Relaxed surfaces of Dy10Sn3Sb3 (P-62m)

Miller indices refer to the conventional cell with roughly a = 9.0 Å, c = 6.4 Å. A slab's termination, or an adsorbate's site, needn't be the most stable one. Unless it was free, the lattice is the bulk crystal's, which may come from another functional.

A (0001) slab (20 Dy, 6 Sb and 6 Sn atoms), relaxed in r2SCAN+rVV10 with the first 16 atoms held:
32
Lattice="8.8974 0 0 -4.4487 7.7054 0 0 0 26.5142" pbc="T T F"
Dy 2.155 0 10.861
Sn 5.413 0 10.861
Dy -1.077 1.866 10.861
Sn 1.742 3.018 10.861
Sn -2.706 4.688 10.861
Dy 3.371 5.839 10.861
Dy 4.449 2.568 12.461
Dy 0 5.137 12.461
Sb 3.471 0 14.053
Dy 6.734 0 14.053
Dy 1.082 1.874 14.053
Sb -1.736 3.006 14.053
Sb 2.713 4.699 14.053
Dy -3.367 5.832 14.053
Dy 4.449 2.568 15.644
Dy 0 5.137 15.644
Sb 3.413 0 7.678
Sb -1.706 2.955 7.678
Sb 2.742 4.75 7.678
Dy 6.613 0 7.878
Dy 1.142 1.978 7.878
Dy -3.307 5.727 7.878
Dy 4.449 2.568 9.154
Dy 0 5.137 9.154
Dy 2.267 0 17.006
Dy -1.134 1.963 17.006
Dy 3.315 5.742 17.006
Sn 5.418 0 17.424
Sn 1.74 3.014 17.424
Sn -2.709 4.692 17.424
Dy 4.449 2.568 18.831
Dy 0 5.137 18.831

A (10-10) slab (20 Dy, 6 Sb and 6 Sn atoms), relaxed in r2SCAN+rVV10:
32
Lattice="6.3827 0 0 0 8.8974 0 0 0 29.0808" pbc="T T F"
Sn 0 2.605 7.629
Sb 3.191 6.278 7.656
Dy 1.585 0.011 8.16
Dy 4.798 0.011 8.16
Dy 3.191 3.372 8.665
Dy 0 5.525 8.678
Sb 3.191 1.002 10.685
Dy 0 2.343 10.672
Dy 3.191 6.58 10.697
Sn 0 7.902 10.684
Dy 3.191 3.363 12.574
Dy 0 5.529 12.569
Dy 1.599 8.889 13.24
Dy 4.784 8.889 13.24
Sn 0 2.706 13.697
Sb 3.191 6.175 13.701
Sb 3.191 1.726 15.38
Sn 0 7.154 15.383
Dy 1.599 4.44 15.84
Dy 4.784 4.44 15.84
Dy 0 1.08 16.512
Dy 3.191 7.812 16.507
Dy 3.191 2.131 18.384
Sn 0 3.453 18.397
Sb 3.191 5.451 18.396
Dy 0 6.792 18.409
Dy 0 1.076 20.403
Dy 3.191 7.821 20.415
Dy 1.585 4.46 20.921
Dy 4.798 4.46 20.921
Sb 3.191 1.829 21.425
Sn 0 7.053 21.452

A (11-22) slab (40 Dy, 12 Sb and 12 Sn atoms), relaxed in r2SCAN+rVV10 with the first 32 atoms held:
64
Lattice="10.95 0 0 0 15.4108 0 0 0 24.5806" pbc="T T F"
Dy 8.316 5.832 10.332
Sn 2.937 7.705 10.263
Dy 8.316 9.579 10.332
Sn 2.305 3.018 10.717
Sn 2.305 12.393 10.717
Dy 1.97 0 10.957
Dy 7.339 0 11.033
Dy 10.123 2.568 10.994
Dy 4.653 5.137 11.001
Dy 4.653 10.274 11.001
Dy 10.123 12.842 10.994
Sb 6.991 3.006 11.283
Sb 6.991 12.405 11.283
Dy 0.981 5.839 11.666
Sb 6.375 7.705 11.724
Dy 0.981 9.571 11.666
Sn 10.272 0 12.856
Dy 4.702 1.874 12.925
Dy 4.702 13.537 12.925
Sn 9.64 4.688 13.31
Sn 9.64 10.723 13.31
Dy 1.038 2.568 13.594
Dy 6.508 5.137 13.587
Dy 3.724 7.705 13.626
Dy 9.305 7.705 13.55
Dy 6.508 10.274 13.587
Dy 1.038 12.842 13.594
Sb 3.376 4.699 13.876
Sb 3.376 10.711 13.876
Sb 2.76 0 14.317
Dy 8.316 1.866 14.259
Dy 8.316 13.545 14.259
Sn 6.663 0 7.797
Dy 1.171 1.881 8.041
Dy 1.171 13.53 8.041
Sn 5.792 4.717 8.073
Sn 5.792 10.693 8.073
Dy 8.069 2.655 8.31
Dy 2.729 5.156 8.334
Dy 2.729 10.255 8.334
Dy 8.069 12.756 8.31
Sb 10.601 4.63 8.587
Dy 5.74 7.705 8.57
Sb 10.601 10.781 8.587
Dy 10.817 7.705 8.719
Sb 9.964 0 9.064
Dy 4.671 1.872 9.119
Dy 4.671 13.538 9.119
Dy 1.054 5.825 15.483
Sn 6.637 7.705 15.504
Dy 1.054 9.586 15.483
Dy 5.764 0 15.869
Dy 0.004 0 15.994
Sn 6.052 3.088 16.016
Sn 6.052 12.323 16.016
Dy 3.005 2.589 16.244
Dy 3.005 12.822 16.244
Dy 8.542 5.093 16.266
Dy 8.542 10.318 16.266
Sb 10.85 2.992 16.512
Sb 10.85 12.418 16.512
Dy 4.534 5.797 16.568
Dy 4.534 9.614 16.568
Sb 10.054 7.705 16.784

A (21-31) slab (40 Dy, 12 Sb and 12 Sn atoms), relaxed in r2SCAN+rVV10 with the first 28 atoms held:
64
Lattice="10.95 0 0 3.8261 15.0825 0 0 0 25.1918" pbc="T T F"
Dy 2.845 5.952 10.648
Dy 8.374 12.659 10.829
Sb 11.506 12.187 11.058
Sb 4.17 9.093 11.189
Dy 13.901 14.669 11.207
Dy 11.052 3.313 11.251
Dy 5.471 3.379 11.29
Dy 6.46 7.103 11.323
Sn 5.242 12.668 11.357
Sn 8.857 9.585 11.468
Dy 11.988 9.117 11.713
Dy 2.739 0.73 11.895
Sb 8.401 4.948 12.223
Dy 10.229 14.882 12.15
Sn 11.839 6.204 12.969
Dy 2.893 11.34 13.034
Dy 6.565 10.41 13.298
Dy 8.268 2.035 13.479
Sb 0.45 1.563 13.708
Sb 7.891 13.551 13.839
Dy 2.845 4.045 13.857
Dy 3.823 7.772 13.901
Dy 9.192 7.837 13.939
Sn 5.136 2.044 14.007
Dy 10.18 11.561 13.973
Sn 12.577 14.044 14.118
Dy 4.759 13.576 14.362
Dy 6.46 5.188 14.545
Sn 8.292 12.45 7.734
Dy 6.34 2.19 7.786
Dy 10.126 1.556 8.118
Dy 4.614 7.866 8.21
Sb 7.752 7.774 8.377
Sb 11.184 4.516 8.473
Sn 4.992 4.85 8.629
Dy 11.057 13.986 8.555
Dy 5.747 14.101 8.647
Sn 12.544 8.355 8.705
Dy 10.092 10.173 8.655
Dy 2.637 2.709 8.87
Dy 8.08 4.708 9.022
Dy 2.924 11.279 9.245
Dy 6.52 10.434 9.382
Sb 4.657 0.479 9.615
Dy 10.137 6.908 10.198
Sn 8.101 1.753 10.342
Sb 12.128 9.395 14.838
Dy 10.11 4.257 15.019
Sn 4.631 10.66 15.573
Dy 2.79 0.714 15.83
Dy 10.203 14.927 15.895
Dy 12.149 6.437 16.181
Dy 6.684 8.463 16.333
Dy 10.194 1.022 16.528
Sb 7.697 2.76 16.501
Sb 4.33 6.283 16.53
Dy 7.334 12.138 16.572
Dy 13.03 12.229 16.594
Sn 9.063 6.633 16.721
Sn 1.537 3.347 16.803
Dy 4.655 3.273 16.963
Dy 10.054 9.588 17.077
Dy 2.924 8.96 17.364
Sb 4.804 13.83 17.465

A (10-12) slab (40 Dy, 12 Sb and 12 Sn atoms), relaxed in r2SCAN+rVV10:
64
Lattice="8.8974 0 0 0 16.6803 0 0 0 26.4949" pbc="T T F"
Sn 6.053 12.21 7.637
Sb 7.298 3.843 7.686
Dy 8.752 6.448 8.258
Dy 4.545 14.737 8.279
Dy 1.1 2.887 8.428
Dy 3.322 11.327 8.388
Sb 3.54 1.111 8.719
Sn 0.937 9.463 8.71
Dy 6.688 1.293 9.085
Dy 4.578 4.146 9.127
Dy 6.689 9.659 9.059
Dy 8.782 12.481 9.083
Dy 3.307 7.864 9.809
Dy 1.148 16.172 9.785
Sn 6.155 6.805 9.962
Sb 7.188 15.119 9.957
Sn 1.791 5.2 10.399
Sb 2.651 13.544 10.468
Dy 7.816 4.208 11.073
Dy 5.508 12.532 11.058
Dy 0.015 7.771 11.263
Dy 4.455 16.094 11.277
Dy 2.218 2.465 11.811
Sn 5.422 2.451 11.762
Dy 2.236 10.804 11.794
Sb 7.923 10.795 11.763
Dy 4.411 5.406 12.217
Dy 0.023 13.745 12.228
Dy 7.808 0.712 12.531
Dy 5.548 9.041 12.533
Sn 1.758 16.348 12.944
Sb 2.697 8.017 12.965
Sb 7.146 6.429 13.53
Sn 6.206 14.778 13.551
Dy 1.1 5.405 13.962
Dy 3.359 13.734 13.964
Dy 4.471 0.701 14.267
Dy 8.86 9.04 14.278
Dy 6.684 3.642 14.701
Sb 3.475 3.651 14.731
Sn 0.974 11.995 14.733
Dy 6.666 11.981 14.684
Dy 4.463 6.675 15.232
Dy 0.007 15.032 15.218
Dy 1.06 1.914 15.437
Dy 3.367 10.238 15.422
Sb 7.1 0.902 16.027
Sn 6.239 9.246 16.096
Sn 1.706 7.641 16.533
Sb 2.74 16.008 16.538
Dy 7.756 6.582 16.686
Dy 5.596 14.955 16.71
Dy 4.333 1.965 17.411
Dy 2.241 4.787 17.436
Dy 0.13 10.3 17.368
Dy 2.24 13.153 17.41
Sn 5.386 4.983 17.785
Sb 7.989 13.335 17.776
Dy 7.771 3.119 18.107
Dy 5.548 11.559 18.066
Dy 4.303 7.998 18.237
Dy 0.096 16.389 18.216
Sb 2.849 10.603 18.808
Sn 1.604 2.236 18.858

A (11-21) slab (30 Dy, 9 Sb and 9 Sn atoms), relaxed in r2SCAN+rVV10 with the first 16 atoms held:
48
Lattice="10.95 0 0 0.1057 10.9495 0 0 0 25.3554" pbc="T T F"
Dy 2.845 2.818 11.32
Sb 4.786 0.51 11.671
Sb 0.556 4.781 11.671
Sn 5.242 5.191 12.061
Dy 8.374 4.678 12.185
Dy 4.759 8.328 12.185
Sb 7.891 7.815 12.293
Sn 8.224 1.548 12.699
Sn 1.627 8.209 12.699
Dy 10.286 10.187 13.038
Dy 2.845 0.18 13.982
Dy 0.208 2.843 13.982
Dy 5.577 2.897 14.036
Dy 2.951 5.549 14.036
Dy 10.229 6.515 14.005
Dy 6.614 10.165 14.005
Dy 10.336 10.236 7.933
Sb 7.747 1.042 8.083
Sb 1.117 7.737 8.083
Dy 4.555 0.851 8.336
Dy 0.895 4.547 8.336
Sn 1.501 1.487 8.431
Sb 4.098 4.058 8.613
Sn 8.876 4.609 9.087
Sn 4.694 8.831 9.087
Dy 6.541 6.478 9.503
Dy 6.474 2.899 10.218
Dy 2.961 6.445 10.218
Dy 10.131 1.933 10.329
Dy 2.03 10.112 10.329
Dy 10.216 7.381 10.389
Dy 7.479 10.144 10.389
Dy 6.504 6.442 14.918
Sb 8.489 4.133 15.245
Sb 4.215 8.448 15.245
Sn 8.869 8.784 15.713
Dy 8.641 0.949 15.819
Dy 1.033 8.632 15.819
Sb 0.808 0.8 16.35
Sn 5.499 0.983 16.508
Dy 3.109 3.079 16.533
Sn 1.036 5.49 16.508
Dy 6.498 3.845 17.542
Dy 9.033 6.352 17.497
Dy 3.908 6.461 17.542
Dy 6.439 8.972 17.497
Dy 10.274 3.231 17.603
Dy 3.33 10.242 17.603

A (21-32) slab (50 Dy, 15 Sb and 15 Sn atoms), relaxed in r2SCAN+rVV10 with the first 30 atoms held:
80
Lattice="10.95 0 0 3.5091 18.5764 0 0 0 25.3851" pbc="T T F"
Sb 3.059 10.298 10.778
Dy 4.385 4.594 11.029
Dy 4.279 18.427 11.096
Sn 6.34 6.926 11.151
Sn 9.323 10.624 11.241
Dy 4.442 0.804 11.255
Dy 6.191 10.096 11.261
Dy 8.057 4.383 11.972
Sb 6.674 13.151 11.983
Dy 9.806 13.675 11.978
Dy 11.72 5.333 12.14
Sb 9.673 16.846 12.09
Dy 8.105 0.602 12.199
Sn 12.938 13.457 12.459
Dy 3.407 7.944 12.663
Dy 8.988 7.986 12.726
Sb 10.394 2.458 12.929
Dy 11.614 10.586 13.247
Dy 4.279 15.33 13.18
Sn 6.235 17.662 13.302
Dy 2.576 2.256 13.413
Sn 5.708 2.784 13.392
Dy 4.336 11.54 13.407
Sb 3.059 5.311 14.135
Dy 6.191 5.835 14.13
Dy 7.951 15.119 14.124
Sb 6.058 9.006 14.241
Dy 7.999 11.338 14.35
Dy 11.614 16.069 14.291
Sn 9.323 5.617 14.611
Dy 2.755 10.713 7.607
Dy 1.038 1.487 7.703
Sb 10.668 10.128 7.68
Sb 13.443 13.844 7.812
Dy 4.227 2.68 8.034
Sn 5.765 10.418 8.152
Dy 4.399 16.15 8.191
Dy 1.661 5.09 8.492
Sb 6.825 18.174 8.515
Dy 6.914 5.237 8.568
Dy 8.243 8.683 8.924
Sn 13.119 18.397 8.858
Dy 4.314 7.727 9.019
Dy 7.966 12.43 8.976
Sn 9.857 14.804 9.049
Dy 10.014 17.897 9.033
Dy 11.614 12.247 9.696
Sb 6.705 2.456 9.794
Dy 9.849 2.813 9.814
Sb 9.758 6.007 9.801
Dy 4.398 13.101 9.997
Dy 11.742 8.41 10.069
Sn 2.035 2.746 10.382
Dy 7.09 15.809 10.495
Dy 12.557 15.794 10.482
Dy 5.301 0.118 14.878
Dy 10.772 0.148 14.912
Sb 10.357 13.17 15.001
Dy 11.606 7.496 15.312
Dy 7.992 2.806 15.384
Sn 2.635 9.929 15.575
Dy 2.54 13.09 15.569
Sn 5.683 13.485 15.592
Dy 0.706 3.653 15.681
Sb 2.531 1.151 16.353
Dy 8.059 8.202 16.392
Dy 5.929 16.611 16.355
Dy 4.312 3.6 16.481
Dy 4.177 7.317 16.482
Sb 13.769 16.107 16.468
Dy 5.443 10.715 16.796
Dy 10.742 10.79 16.893
Sn 9.082 16.326 16.862
Sb 6.62 5.482 17.222
Dy 11.544 18.273 17.19
Dy 8.172 13.291 17.33
Sn 9.852 2.067 17.612
Sn 1.848 5.707 17.625
Dy 11.327 14.447 17.654
Dy 9.683 5.196 17.777

A (10-11) slab (30 Dy, 9 Sb and 9 Sn atoms), relaxed in r2SCAN+rVV10 with the first 18 atoms held:
48
Lattice="8.8974 0 0 4.4487 10.0056 0 0 0 29.4358" pbc="T T F"
Dy 7.82 9.58 11.935
Sb 7.162 3.792 12.585
Dy 8.897 1.136 12.719
Sn 5.413 8.143 13.125
Dy 11.052 8.143 13.125
Dy 4.449 5.145 13.532
Sb 2.713 2.488 13.666
Dy 7.82 6.706 14.316
Dy 5.531 1.617 14.388
Sn 10.64 5.819 15.051
Dy 8.897 3.167 15.17
Dy 2.285 0.173 15.583
Sb 7.92 0.173 15.583
Dy 4.449 7.186 15.996
Sn 6.191 4.533 16.116
Dy 9.979 8.736 16.779
Dy 3.371 3.646 16.85
Sb 7.162 7.864 17.501
Sb 11.625 9.462 7.7
Dy 4.53 6.926 7.766
Sn 5.296 3.946 8.14
Dy 4.531 0.879 8.469
Dy 2.2 4.284 8.48
Sb 7.154 8.381 8.731
Dy 7.734 2.574 9.442
Dy 9.968 7.554 9.564
Sn 1.757 1.811 10.126
Dy 4.507 9.135 10.202
Dy 6.743 6.048 10.591
Sb 3.526 6.13 10.693
Dy 4.461 3.068 11.062
Sn 6.178 0.437 11.192
Dy 9.996 4.681 11.893
Dy 8.883 5.24 17.641
Sn 9.855 2.205 18.024
Dy 6.612 2.198 18.052
Sb 11.585 6.581 18.539
Dy 4.426 9.238 18.451
Dy 3.353 0.727 19.218
Dy 5.557 5.712 19.269
Sn 10.727 9.964 20.227
Dy 2.227 4.196 20.345
Dy 8.879 7.35 20.258
Sb 7.922 4.257 20.586
Dy 9.069 1.339 20.978
Sn 6.127 8.612 21.026
Dy 5.259 2.861 21.321
Dy 3.44 7.427 21.499
